Relaxed structures from a DFT study of these cases:
- a 2-atom Ta cluster on bare tetragonal W2N(001), of the β-Mo2N type
- a single Ta adatom on bare tetragonal W2N(001), of the β-Mo2N type
- a 3-atom Ta cluster on bare tetragonal W2N(001), of the β-Mo2N type
- a 4-atom Ta cluster on bare tetragonal W2N(001), of the β-Mo2N type
- a 5-atom Ta cluster on bare tetragonal W2N(001), of the β-Mo2N type
- a 6-atom Ta cluster on bare tetragonal W2N(001), of the β-Mo2N type

They can include metastable forms and reference structures, such as a clean host or a free molecule. Learned potentials proposed many of the starting structures, and made any amorphous part.

A slab (N32Ta6W64), relaxed in PBEsol with the first 48 atoms held:
102
Lattice="12.1025 0 0 0 12.1025 0 0 0 24.8" pbc="T T F"
W 3.026 0 2
W 9.077 0 2
W 0 3.026 2
W 6.051 3.026 2
W 3.026 6.051 2
W 9.077 6.051 2
W 0 9.077 2
W 6.051 9.077 2
N 4.538 1.513 2.143
N 10.59 1.513 2.143
N 1.513 4.538 2.143
N 7.564 4.538 2.143
N 4.538 7.564 2.143
N 10.59 7.564 2.143
N 1.513 10.59 2.143
N 7.564 10.59 2.143
W 0 0 2.286
W 6.051 0 2.286
W 3.026 3.026 2.286
W 9.077 3.026 2.286
W 0 6.051 2.286
W 6.051 6.051 2.286
W 3.026 9.077 2.286
W 9.077 9.077 2.286
W 1.513 1.513 3.96
W 7.564 1.513 3.96
W 4.538 4.538 3.96
W 10.59 4.538 3.96
W 1.513 7.564 3.96
W 7.564 7.564 3.96
W 4.538 10.59 3.96
W 10.59 10.59 3.96
N 3.026 0 4.103
N 9.077 0 4.103
N 0 3.026 4.103
N 6.051 3.026 4.103
N 3.026 6.051 4.103
N 9.077 6.051 4.103
N 0 9.077 4.103
N 6.051 9.077 4.103
W 4.538 1.513 4.246
W 10.59 1.513 4.246
W 1.513 4.538 4.246
W 7.564 4.538 4.246
W 4.538 7.564 4.246
W 10.59 7.564 4.246
W 1.513 10.59 4.246
W 7.564 10.59 4.246
W 0.032 6.008 5.909
W 9.034 9.109 5.909
N 7.558 1.52 6.045
N 4.545 4.532 6.045
N 1.523 7.555 6.05
N 10.581 10.6 6.05
W 6.044 0.015 6.089
N 1.51 1.513 6.071
W 3.04 3.018 6.089
W 9.06 3.038 6.115
N 10.587 4.542 6.085
W 6.064 6.034 6.115
N 7.567 7.562 6.084
N 4.539 10.587 6.07
W 12.046 0.05 6.164
W 3.076 9.021 6.164
W 9.097 0.004 6.31
W 3.104 0.078 6.306
W 6.032 3.006 6.332
W 12.058 3.004 6.325
W 8.971 5.945 6.287
W 3.03 6.072 6.31
W 6.029 9.032 6.325
W 0.054 9.131 6.261
N 12.096 5.974 7.929
W 10.567 7.541 7.92
N 8.999 9.07 7.929
W 1.542 10.619 7.949
W 4.546 1.52 7.98
W 7.613 1.484 8.037
W 1.561 4.524 7.98
W 4.509 4.587 8.037
W 7.549 10.638 7.98
W 10.687 1.52 8.083
W 1.519 1.593 8.122
W 7.598 4.572 8.072
W 1.471 7.574 8.147
W 4.546 7.661 8.083
W 10.6 10.548 8.147
W 4.618 10.595 8.122
W 10.434 4.546 8.158
W 7.572 7.408 8.158
N 6.045 0.054 8.317
N 3.079 3.019 8.317
N 9.053 2.952 8.334
N 5.977 6.027 8.334
N 0.043 1.407 9.442
N 4.432 9.12 9.442
Ta 0.055 6.077 9.948
Ta 9.103 9.132 9.948
Ta 2.525 9.233 9.871
Ta 0.156 11.602 9.871
Ta 9.454 6.428 9.953
Ta 11.809 8.784 9.994

A slab (N32Ta6W64, net moment 0.1 μB), relaxed in r2SCAN+rVV10 with the first 48 atoms held:
102
Lattice="12.1025 0 0 0 12.1025 0 0 0 24.8" pbc="T T F"
W 3.026 0 2
W 9.077 0 2
W 0 3.026 2
W 6.051 3.026 2
W 3.026 6.051 2
W 9.077 6.051 2
W 0 9.077 2
W 6.051 9.077 2
N 4.538 1.513 2.143
N 10.59 1.513 2.143
N 1.513 4.538 2.143
N 7.564 4.538 2.143
N 4.538 7.564 2.143
N 10.59 7.564 2.143
N 1.513 10.59 2.143
N 7.564 10.59 2.143
W 0 0 2.286
W 6.051 0 2.286
W 3.026 3.026 2.286
W 9.077 3.026 2.286
W 0 6.051 2.286
W 6.051 6.051 2.286
W 3.026 9.077 2.286
W 9.077 9.077 2.286
W 1.513 1.513 3.96
W 7.564 1.513 3.96
W 4.538 4.538 3.96
W 10.59 4.538 3.96
W 1.513 7.564 3.96
W 7.564 7.564 3.96
W 4.538 10.59 3.96
W 10.59 10.59 3.96
N 3.026 0 4.103
N 9.077 0 4.103
N 0 3.026 4.103
N 6.051 3.026 4.103
N 3.026 6.051 4.103
N 9.077 6.051 4.103
N 0 9.077 4.103
N 6.051 9.077 4.103
W 4.538 1.513 4.246
W 10.59 1.513 4.246
W 1.513 4.538 4.246
W 7.564 4.538 4.246
W 4.538 7.564 4.246
W 10.59 7.564 4.246
W 1.513 10.59 4.246
W 7.564 10.59 4.246
W 6.025 0.025 5.843
W 9.141 9.014 5.876
W -0.001 0.001 6.004
N 10.591 4.546 6.039
W 6.049 6.051 6.015
N 1.507 7.563 6.038
N 1.505 1.51 6.06
N 7.556 1.504 6.111
W 9.085 3.042 6.098
W 2.945 3.106 6.082
N 4.542 4.544 6.059
W 0.021 6.031 6.058
N 7.572 7.579 6.086
W 3.009 9.068 6.094
N 4.545 10.599 6.106
N 10.577 10.584 6.088
W 9.209 0.124 6.314
W 0.015 3.072 6.33
W 6.15 3.13 6.334
W 2.983 6.038 6.33
W 9.048 6.045 6.332
W 5.929 8.947 6.308
W 0.003 9.101 6.332
W 2.919 12.003 6.333
N 6.031 0.004 7.899
N 9.093 9.058 7.897
W 4.546 1.506 8.023
W 1.455 4.596 7.98
W 10.591 4.588 8.036
W 10.62 7.531 8.016
W 1.458 7.561 8.035
W 7.527 10.619 7.953
W 10.584 1.436 8.071
W 1.633 1.515 8.123
W 4.539 4.421 8.123
W 7.465 4.528 8.086
W 4.61 7.576 8.068
W 1.526 10.691 8.087
N 0.01 0.022 8.156
W 7.731 1.624 8.224
N 2.894 3.158 8.245
N 6.027 6.041 8.172
W 7.462 7.634 8.205
W 4.437 10.429 8.22
W 10.517 10.689 8.211
N 9.19 3.129 8.29
N 2.923 8.961 8.281
N 12.088 6.063 8.366
Ta 3.238 0.068 9.795
Ta 5.966 2.801 9.8
Ta 9.131 9.028 9.93
Ta 6.342 9.423 9.918
Ta 8.725 11.808 9.909
Ta 5.999 0.045 10.002

A slab (N32Ta6W64), relaxed in RPBE with the first 48 atoms held:
102
Lattice="12.1025 0 0 0 12.1025 0 0 0 24.8" pbc="T T F"
W 3.026 0 2
W 9.077 0 2
W 0 3.026 2
W 6.051 3.026 2
W 3.026 6.051 2
W 9.077 6.051 2
W 0 9.077 2
W 6.051 9.077 2
N 4.538 1.513 2.143
N 10.59 1.513 2.143
N 1.513 4.538 2.143
N 7.564 4.538 2.143
N 4.538 7.564 2.143
N 10.59 7.564 2.143
N 1.513 10.59 2.143
N 7.564 10.59 2.143
W 0 0 2.286
W 6.051 0 2.286
W 3.026 3.026 2.286
W 9.077 3.026 2.286
W 0 6.051 2.286
W 6.051 6.051 2.286
W 3.026 9.077 2.286
W 9.077 9.077 2.286
W 1.513 1.513 3.96
W 7.564 1.513 3.96
W 4.538 4.538 3.96
W 10.59 4.538 3.96
W 1.513 7.564 3.96
W 7.564 7.564 3.96
W 4.538 10.59 3.96
W 10.59 10.59 3.96
N 3.026 0 4.103
N 9.077 0 4.103
N 0 3.026 4.103
N 6.051 3.026 4.103
N 3.026 6.051 4.103
N 9.077 6.051 4.103
N 0 9.077 4.103
N 6.051 9.077 4.103
W 4.538 1.513 4.246
W 10.59 1.513 4.246
W 1.513 4.538 4.246
W 7.564 4.538 4.246
W 4.538 7.564 4.246
W 10.59 7.564 4.246
W 1.513 10.59 4.246
W 7.564 10.59 4.246
W 6.019 0.032 5.921
W 9.127 9.027 5.961
N 1.52 1.513 6.105
W 2.964 3.087 6.116
N 4.538 4.532 6.105
N 10.591 4.543 6.093
W 0.023 6.028 6.137
N 1.508 7.563 6.093
N 7.57 7.574 6.137
N 10.58 10.584 6.137
W 0.011 0.02 6.173
N 7.56 1.493 6.173
W 9.084 3.033 6.17
W 6.032 6.041 6.174
W 3.018 9.07 6.169
N 4.558 10.595 6.174
W 9.209 0.115 6.383
W 0.007 3.053 6.39
W 6.152 3.117 6.388
W 2.998 6.044 6.39
W 9.045 6.039 6.395
W 5.936 8.945 6.383
W 0.013 9.109 6.394
W 2.934 12.002 6.388
N 6.044 0.007 8.024
N 9.108 9.046 8.016
W 1.481 4.57 8.072
W 10.618 4.594 8.127
W 1.456 7.536 8.127
W 10.62 7.533 8.109
W 7.557 10.597 8.089
W 1.579 1.463 8.203
W 4.504 1.547 8.174
W 10.55 1.475 8.187
W 4.588 4.472 8.203
W 7.511 4.492 8.188
W 4.576 7.604 8.187
W 1.56 10.643 8.188
N 2.922 3.129 8.285
W 7.453 7.57 8.272
W 10.584 10.7 8.272
N 0.02 0.037 8.418
W 7.666 1.571 8.352
N 9.166 3.117 8.388
N 6.014 6.031 8.419
N 2.934 8.987 8.388
W 4.48 10.487 8.352
N 0.002 6.049 8.531
Ta 3.275 0.125 10.014
Ta 5.926 2.776 10.014
Ta 9.139 9.016 10.072
Ta 6.351 9.403 10.077
Ta 8.751 11.803 10.077
Ta 6.008 0.043 10.188

A slab (N32Ta6W64, net moment 0.6 μB), relaxed in r2SCAN+rVV10 with the first 48 atoms held:
102
Lattice="12.1025 0 0 0 12.1025 0 0 0 24.8" pbc="T T F"
W 3.026 0 2
W 9.077 0 2
W 0 3.026 2
W 6.051 3.026 2
W 3.026 6.051 2
W 9.077 6.051 2
W 0 9.077 2
W 6.051 9.077 2
N 4.538 1.513 2.143
N 10.59 1.513 2.143
N 1.513 4.538 2.143
N 7.564 4.538 2.143
N 4.538 7.564 2.143
N 10.59 7.564 2.143
N 1.513 10.59 2.143
N 7.564 10.59 2.143
W 0 0 2.286
W 6.051 0 2.286
W 3.026 3.026 2.286
W 9.077 3.026 2.286
W 0 6.051 2.286
W 6.051 6.051 2.286
W 3.026 9.077 2.286
W 9.077 9.077 2.286
W 1.513 1.513 3.96
W 7.564 1.513 3.96
W 4.538 4.538 3.96
W 10.59 4.538 3.96
W 1.513 7.564 3.96
W 7.564 7.564 3.96
W 4.538 10.59 3.96
W 10.59 10.59 3.96
N 3.026 0 4.103
N 9.077 0 4.103
N 0 3.026 4.103
N 6.051 3.026 4.103
N 3.026 6.051 4.103
N 9.077 6.051 4.103
N 0 9.077 4.103
N 6.051 9.077 4.103
W 4.538 1.513 4.246
W 10.59 1.513 4.246
W 1.513 4.538 4.246
W 7.564 4.538 4.246
W 4.538 7.564 4.246
W 10.59 7.564 4.246
W 1.513 10.59 4.246
W 7.564 10.59 4.246
W 12.064 0.045 5.906
W 3.053 9.049 5.897
W 3.033 3.027 6.047
N 10.592 4.556 6.044
W 0.006 6.043 6.046
N 7.559 7.564 6.049
N 1.516 1.487 6.081
N 7.574 1.508 6.052
W 9.064 3.06 6.078
N 4.542 4.521 6.057
W 6.082 5.981 6.074
N 1.505 7.595 6.09
W 9.073 9.109 6.132
N 4.518 10.584 6.081
N 10.613 10.597 6.084
W 6.057 12.081 6.137
W 3.143 0.117 6.346
W 0.016 3.028 6.311
W 6.104 3.046 6.34
W 3.006 6.012 6.338
W 9.028 6.007 6.323
W 6.129 9.152 6.314
W 9.03 12.06 6.329
W 11.969 8.963 6.361
N 3.081 9.127 7.935
N 12.083 12.065 7.924
W 7.603 1.508 8.047
W 10.577 1.518 8.024
W 10.578 4.426 8.043
W 7.599 4.53 7.993
W 7.537 7.578 8.044
W 7.55 10.576 8.015
W 4.526 1.55 8.06
W 1.561 4.544 8.059
W 4.525 4.69 8.134
W 10.579 7.541 8.072
W 4.522 7.559 8.058
W 1.553 1.552 8.179
N 3.083 3.061 8.197
N 11.991 5.958 8.182
W 1.44 7.456 8.197
W 10.519 10.485 8.158
W 1.526 10.593 8.183
W 4.63 10.729 8.161
N 6.15 6.02 8.27
N 6.172 0.058 8.381
N 9.055 3.003 8.355
N 8.968 9.047 8.376
Ta 2.984 6.162 9.793
Ta 0.06 9.068 9.828
Ta 2.996 0.015 9.905
Ta 12.047 0.137 9.961
Ta 3.183 9.051 9.995
Ta 1.512 10.608 11.275

A slab (N32Ta6W64, net moment 0.2 μB), relaxed in RPBE with the first 48 atoms held:
102
Lattice="12.1025 0 0 0 12.1025 0 0 0 24.8" pbc="T T F"
W 3.026 0 2
W 9.077 0 2
W 0 3.026 2
W 6.051 3.026 2
W 3.026 6.051 2
W 9.077 6.051 2
W 0 9.077 2
W 6.051 9.077 2
N 4.538 1.513 2.143
N 10.59 1.513 2.143
N 1.513 4.538 2.143
N 7.564 4.538 2.143
N 4.538 7.564 2.143
N 10.59 7.564 2.143
N 1.513 10.59 2.143
N 7.564 10.59 2.143
W 0 0 2.286
W 6.051 0 2.286
W 3.026 3.026 2.286
W 9.077 3.026 2.286
W 0 6.051 2.286
W 6.051 6.051 2.286
W 3.026 9.077 2.286
W 9.077 9.077 2.286
W 1.513 1.513 3.96
W 7.564 1.513 3.96
W 4.538 4.538 3.96
W 10.59 4.538 3.96
W 1.513 7.564 3.96
W 7.564 7.564 3.96
W 4.538 10.59 3.96
W 10.59 10.59 3.96
N 3.026 0 4.103
N 9.077 0 4.103
N 0 3.026 4.103
N 6.051 3.026 4.103
N 3.026 6.051 4.103
N 9.077 6.051 4.103
N 0 9.077 4.103
N 6.051 9.077 4.103
W 4.538 1.513 4.246
W 10.59 1.513 4.246
W 1.513 4.538 4.246
W 7.564 4.538 4.246
W 4.538 7.564 4.246
W 10.59 7.564 4.246
W 1.513 10.59 4.246
W 7.564 10.59 4.246
W 12.071 0.033 6.003
W 3.05 9.055 5.988
N 1.519 1.494 6.131
N 7.568 1.508 6.106
W 9.066 3.044 6.138
N 4.542 4.532 6.113
N 10.593 4.542 6.096
W 0.005 6.045 6.138
W 6.07 5.993 6.144
N 1.509 7.591 6.134
N 7.561 7.561 6.102
N 4.523 10.586 6.132
N 10.606 10.595 6.14
W 3.046 3.029 6.177
W 9.075 9.096 6.202
W 6.053 12.087 6.208
W 3.125 0.099 6.401
W 0.014 3.023 6.379
W 6.088 3.04 6.406
W 3.003 6.019 6.395
W 9.035 6.013 6.38
W 11.986 8.979 6.414
W 6.108 9.133 6.375
W 9.051 12.075 6.397
W 7.6 1.522 8.137
W 10.586 1.52 8.132
W 10.564 4.447 8.129
W 7.593 4.53 8.089
W 7.536 7.583 8.13
N 3.078 9.115 8.065
W 7.549 10.58 8.105
N 12.093 12.071 8.055
W 4.536 1.519 8.164
W 1.543 4.56 8.168
W 4.498 4.659 8.229
W 4.529 7.533 8.173
W 10.586 7.554 8.162
W 1.582 1.552 8.259
N 11.992 5.965 8.323
W 1.452 7.479 8.29
W 10.529 10.481 8.257
W 4.612 10.723 8.255
N 3.079 3.053 8.4
N 6.137 6.013 8.387
W 1.531 10.6 8.351
N 6.165 0.056 8.503
N 9.061 3.008 8.5
N 8.972 9.047 8.497
Ta 2.915 6.169 9.98
Ta 0.056 9.028 10.024
Ta 3.018 0.022 10.107
Ta 12.03 0.107 10.127
Ta 3.193 9.018 10.158
Ta 1.514 10.595 11.48
